Relaxed crystal structures

SrGaO(BO3) (Ccc2), relaxed in r2SCAN:
{"group": "Ccc2", "cell": {"a": 8.692, "b": 16.062, "c": 5.944}, "sites": [["Sr", "8d", 0.1448, 0.0935, 0], ["Ga", "8d", 0.0067, 0.2977, 0.26], ["B", "8d", 0.233, 0.3902, 0.5165], ["O", "8d", 0.0361, 0.2359, 0.0081], ["O", "8d", 0.1374, 0.0621, 0.5295], ["O", "8d", 0.1584, 0.3691, 0.7141], ["O", "8d", 0.1774, 0.365, 0.3092]]}

CaAlO(BO3) (Cccm), no spin, relaxed in r2SCAN:
{"group": "Cccm", "cell": {"a": 8.267, "b": 15.336, "c": 5.743}, "sites": [["Ca", "8l", 0.143, 0.0931, 0], ["Al", "8h", 0, 0.2932, 0.25], ["B", "8l", 0.2369, 0.6109, 0], ["O", "8l", 0.0303, 0.2323, 0], ["O", "8l", 0.1318, 0.9422, 0], ["O", "16m", 0.1698, 0.3628, 0.2907]]}

MgAlO(BO3) (Ccc2), relaxed in r2SCAN:
{"group": "Ccc2", "cell": {"a": 7.927, "b": 14.144, "c": 5.532}, "sites": [["Mg", "8d", 0.1312, 0.0888, 0], ["Al", "8d", 0.0261, 0.2897, 0.2702], ["B", "8d", 0.2424, 0.3935, 0.5492], ["O", "8d", 0.0349, 0.2212, 0.0132], ["O", "8d", 0.1238, 0.0503, 0.6021], ["O", "8d", 0.1456, 0.3689, 0.7448], ["O", "8d", 0.2078, 0.3629, 0.3159]]}

SrAlO(BO3) (Cccm), relaxed in r2SCAN:
{"group": "Cccm", "cell": {"a": 8.668, "b": 15.81, "c": 5.825}, "sites": [["Sr", "8l", 0.1447, 0.0954, 0], ["Al", "8h", 0, 0.2978, 0.25], ["B", "8l", 0.2294, 0.6114, 0], ["O", "8l", 0.031, 0.2401, 0], ["O", "8l", 0.1398, 0.9366, 0], ["O", "16m", 0.1623, 0.3644, 0.2949]]}

SrAlO(BO3) (Ccc2), relaxed in PBEsol:
{"group": "Ccc2", "cell": {"a": 8.636, "b": 15.772, "c": 5.825}, "sites": [["Sr", "8d", 0.1446, 0.095, 0], ["Al", "8d", 0.0024, 0.2975, 0.2544], ["B", "8d", 0.2306, 0.3888, 0.5067], ["O", "8d", 0.0313, 0.2389, 0.0038], ["O", "8d", 0.138, 0.0627, 0.5122], ["O", "8d", 0.1597, 0.3655, 0.7108], ["O", "8d", 0.1671, 0.3639, 0.2988]]}

BaAlO(BO3) (C2/c), no spin, relaxed in r2SCAN:
{"group": "C2/c", "cell": {"a": 15.931, "b": 9.306, "c": 5.831, "beta": 100.36}, "sites": [["Ba", "8f", 0.1051, 0.1372, 0.0469], ["Al", "8f", 0.3062, -0.0051, 0.1589], ["B", "8f", 0.6077, 0.2196, 0.0543], ["O", "8f", 0.2453, 0.0237, -0.12], ["O", "8f", 0.9333, 0.1511, -0.0388], ["O", "8f", 0.3712, 0.1487, 0.2343], ["O", "8f", 0.3695, 0.1581, 0.6423]]}
